Relaxed crystal structures

SrNb2O4 (Pbcm), relaxed in r2SCAN+rVV10:
{"group": "Pbcm", "cell": {"a": 5.079, "b": 12.493, "c": 5.863}, "sites": [["Sr", "4d", 0.1983, 0.0035, 0.25], ["Nb", "4c", 0.3455, 0.25, 0], ["Nb", "4d", 0.1571, 0.7472, 0.25], ["O", "4d", 0.4868, 0.6456, 0.25], ["O", "4d", 0.489, 0.8511, 0.25], ["O", "8e", 0.0093, 0.1442, 0.5046]]}

InNb3O9 (P21/c), relaxed in r2SCAN+rVV10:
{"group": "P2_1/n", "cell": {"a": 5.241, "b": 16.648, "c": 7.628, "beta": 90.18}, "sites": [["In", "4e", 0.9827, 0.3514, 0.2541], ["Nb", "2b", 0.5, 0, 0], ["Nb", "2c", 0.5, 0, 0.5], ["Nb", "4e", 0.4907, 0.3336, 0.9975], ["Nb", "4e", 0.4992, 0.3339, 0.5224], ["O", "4e", 0.1089, 0.161, 0.2535], ["O", "4e", 0.0997, 0.4917, 0.25], ["O", "4e", 0.1255, 0.8248, 0.2517], ["O", "4e", 0.7199, 0.0958, 0.0405], ["O", "4e", 0.7388, 0.4201, 0.0642], ["O", "4e", 0.6757, 0.7681, 0.0609], ["O", "4e", 0.7235, 0.0943, 0.4563], ["O", "4e", 0.7352, 0.4211, 0.4368], ["O", "4e", 0.6743, 0.7678, 0.4363]]}

InNb3O9 (Pc), relaxed in r2SCAN+rVV10:
{"group": "Pn", "cell": {"a": 5.226, "b": 16.634, "c": 7.678, "beta": 90.22}, "sites": [["In", "2a", 0.9827, 0.1006, 0.2541], ["In", "2a", 0.0171, 0.3993, 0.7436], ["Nb", "2a", 0.4923, 0.7547, 0.0222], ["Nb", "2a", 0.5065, 0.7451, 0.5222], ["Nb", "2a", 0.4882, 0.0882, -0.0063], ["Nb", "2a", 0.5056, 0.4201, -0.0056], ["Nb", "2a", 0.5037, 0.0803, 0.5195], ["Nb", "2a", 0.5001, 0.4116, 0.4691], ["O", "2a", 0.1089, 0.9111, 0.2486], ["O", "2a", 0.891, 0.5897, 0.7402], ["O", "2a", 0.1068, 0.2426, 0.2506], ["O", "2a", 0.8927, 0.2576, 0.7504], ["O", "2a", 0.1247, 0.5749, 0.248], ["O", "2a", 0.8751, 0.9247, 0.7423], ["O", "2a", 0.7208, 0.8475, 0.036], ["O", "2a", 0.2783, 0.657, 0.9556], ["O", "2a", 0.7416, 0.171, 0.0618], ["O", "2a", 0.2564, 0.3314, 0.9298], ["O", "2a", 0.6747, 0.5191, 0.0564], ["O", "2a", 0.3233, 0.9836, 0.9354], ["O", "2a", 0.7253, 0.8408, 0.4515], ["O", "2a", 0.2732, 0.6543, 0.5407], ["O", "2a", 0.7375, 0.1701, 0.4315], ["O", "2a", 0.2622, 0.328, 0.5603], ["O", "2a", 0.6744, 0.516, 0.4321], ["O", "2a", 0.3263, 0.9812, 0.5599]]}

SrIn2O4 (Pnma), relaxed in r2SCAN+rVV10:
{"group": "Pnma", "cell": {"a": 9.809, "b": 3.267, "c": 11.494}, "sites": [["Sr", "4c", 0.2444, 0.25, 0.1529], ["In", "4c", 0.0701, 0.25, 0.3889], ["In", "4c", 0.081, 0.25, 0.8938], ["O", "4c", 0.0805, 0.25, 0.5748], ["O", "4c", 0.2929, 0.25, 0.833], ["O", "4c", 0.3786, 0.25, 0.521], ["O", "4c", 0.4779, 0.25, 0.2827]]}

Sr14Nb6O29 (P1), relaxed in r2SCAN+rVV10:
{"group": "P1", "cell": {"a": 5.971, "b": 5.97, "c": 24.371, "alpha": 87.63, "beta": 85.2, "gamma": 60.65}, "sites": [["Sr", "1a", 0, 0, 0], ["Sr", "1a", 0.0111, 0.0187, 0.8573], ["Sr", "1a", 0.1647, 1.0504, 0.534], ["Sr", "1a", 0.2477, 1.0182, 0.3903], ["Sr", "1a", 0.3667, 0.3409, 0.7593], ["Sr", "1a", 0.3364, 0.3572, 0.0268], ["Sr", "1a", 0.5001, 0.3671, 0.6127], ["Sr", "1a", 0.5251, 0.381, 0.4702], ["Sr", "1a", 0.5971, 0.8794, 0.2363], ["Sr", "1a", 0.7174, 0.6567, 0.7806], ["Sr", "1a", 0.6605, 0.6823, 0.9206], ["Sr", "1a", 0.8046, 0.7299, 0.6349], ["Sr", "1a", 0.9402, 0.6761, 0.3729], ["Sr", "1a", 0.9884, 0.1269, 0.1546], ["Nb", "1a", 0.1661, 0.9528, 0.6963], ["Nb", "1a", 0.337, 0.3448, 0.892], ["Nb", "1a", 0.3506, 0.5104, 0.1887], ["Nb", "1a", 0.6307, 0.6706, 0.0805], ["Nb", "1a", 0.604, 0.3557, 0.3104], ["Nb", "1a", 0.8526, 0.7099, 0.5028], ["O", "1a", 0.0413, 0.4455, 0.8464], ["O", "1a", 0.0172, 0.7503, 0.203], ["O", "1a", 0.1026, 0.6299, 0.9441], ["O", "1a", 0.0934, 0.3932, 0.4559], ["O", "1a", 0.1489, 0.6242, 0.5496], ["O", "1a", 0.0248, 0.164, 0.7585], ["O", "1a", 0.4005, 0.0964, 0.6768], ["O", "1a", 0.2468, 0.1092, 0.9336], ["O", "1a", 0.2999, 0.6534, 0.1088], ["O", "1a", 0.3168, 0.2242, 0.175], ["O", "1a", 0.3554, 0.6577, 0.2692], ["O", "1a", 0.4245, 0.5815, 0.8441], ["O", "1a", 0.4007, 0.5445, 0.3737], ["O", "1a", 0.4715, 0.7019, 0.0153], ["O", "1a", 0.4971, 0.6222, 0.6958], ["O", "1a", 0.5746, 0.047, 0.8396], ["O", "1a", 0.5759, 0.7837, 0.4537], ["O", "1a", 0.5928, 1.0477, 0.3301], ["O", "1a", 0.6408, 0.249, 0.9376], ["O", "1a", 0.6101, 1.0131, 0.5494], ["O", "1a", 0.6435, 0.5937, 0.1612], ["O", "1a", 0.6627, 0.2448, 0.2315], ["O", "1a", 0.6806, 0.9542, 0.0711], ["O", "1a", 0.7531, 0.4914, 0.5503], ["O", "1a", 0.9342, 0.3574, 0.0637], ["O", "1a", 0.9149, 0.3368, 0.3234], ["O", "1a", 1.0158, 0.7274, 0.7176], ["O", "1a", 0.9803, 0.0631, 0.6334], ["O", "1a", 0.9488, 0.9385, 0.4543]]}

Sr14Nb6O29 (P1), relaxed in r2SCAN+rVV10:
{"group": "P1", "cell": {"a": 10.094, "b": 10.14, "c": 8.473, "alpha": 65.31, "beta": 65.06, "gamma": 80.21}, "sites": [["Sr", "1a", 0.1, 0.3, 0.05], ["Sr", "1a", 0.5458, 0.4912, 0.2224], ["Sr", "1a", 0.9178, 0.6695, 0.4524], ["Sr", "1a", 0.3323, 0.8636, 0.5849], ["Sr", "1a", 0.7243, 0.0594, 0.8043], ["Sr", "1a", 0.9202, 0.6683, 0.872], ["Sr", "1a", 0.3304, 0.8608, 0.1277], ["Sr", "1a", 0.6877, 0.0706, 0.3937], ["Sr", "1a", 0.1079, 0.2752, 0.522], ["Sr", "1a", 0.518, 0.4878, 0.7364], ["Sr", "1a", 0.3715, 0.1634, 0.7097], ["Sr", "1a", 0.8239, 0.3326, 0.9026], ["Sr", "1a", 0.1784, 0.6371, 0.0484], ["Sr", "1a", 0.6696, 0.7982, 0.2398], ["Nb", "1a", 0.0172, -0.0219, 0.0005], ["Nb", "1a", 0.4152, 0.1713, 0.1678], ["Nb", "1a", 0.8124, 0.3761, 0.3927], ["Nb", "1a", 0.2305, 0.5763, 0.5428], ["Nb", "1a", 0.6121, 0.7627, 0.7875], ["Nb", "1a", 0.0166, -0.0157, 0.476], ["O", "1a", 0.0804, 0.1812, 0.8551], ["O", "1a", 0.9471, 0.7797, 0.0849], ["O", "1a", 0.8107, 0.0447, 0.0695], ["O", "1a", 0.2171, 0.9146, 0.8794], ["O", "1a", 0.0432, 0.9533, 0.2189], ["O", "1a", 0.9992, 0.0093, 0.6935], ["O", "1a", 0.5507, 0.3228, 0.0619], ["O", "1a", 0.1983, 0.1173, 0.3063], ["O", "1a", 0.5058, 0.0059, 0.1355], ["O", "1a", 0.4022, 0.1272, 0.4216], ["O", "1a", 0.3662, 0.2588, 0.9447], ["O", "1a", 1.0248, 0.4302, 0.2682], ["O", "1a", 0.6253, 0.2746, 0.5076], ["O", "1a", 0.7253, 0.5504, 0.414], ["O", "1a", 0.9057, 0.1592, 0.3846], ["O", "1a", 0.8334, 0.3016, 0.6353], ["O", "1a", 0.822, 0.4187, 0.1345], ["O", "1a", 0.4157, 0.6892, 0.39], ["O", "1a", 0.0291, 0.5055, 0.6945], ["O", "1a", 0.1312, 0.8083, 0.523], ["O", "1a", 0.3169, 0.4038, 0.518], ["O", "1a", 0.2395, 0.5766, 0.7763], ["O", "1a", 0.1845, 0.643, 0.3207], ["O", "1a", 0.835, 0.8737, 0.5991], ["O", "1a", 0.4387, 0.6547, 0.955], ["O", "1a", 0.5387, 0.9606, 0.7683], ["O", "1a", 0.7254, 0.5887, 0.7732], ["O", "1a", 0.6703, 0.7528, -0.0135], ["O", "1a", 0.5952, 0.8092, 0.5452]]}
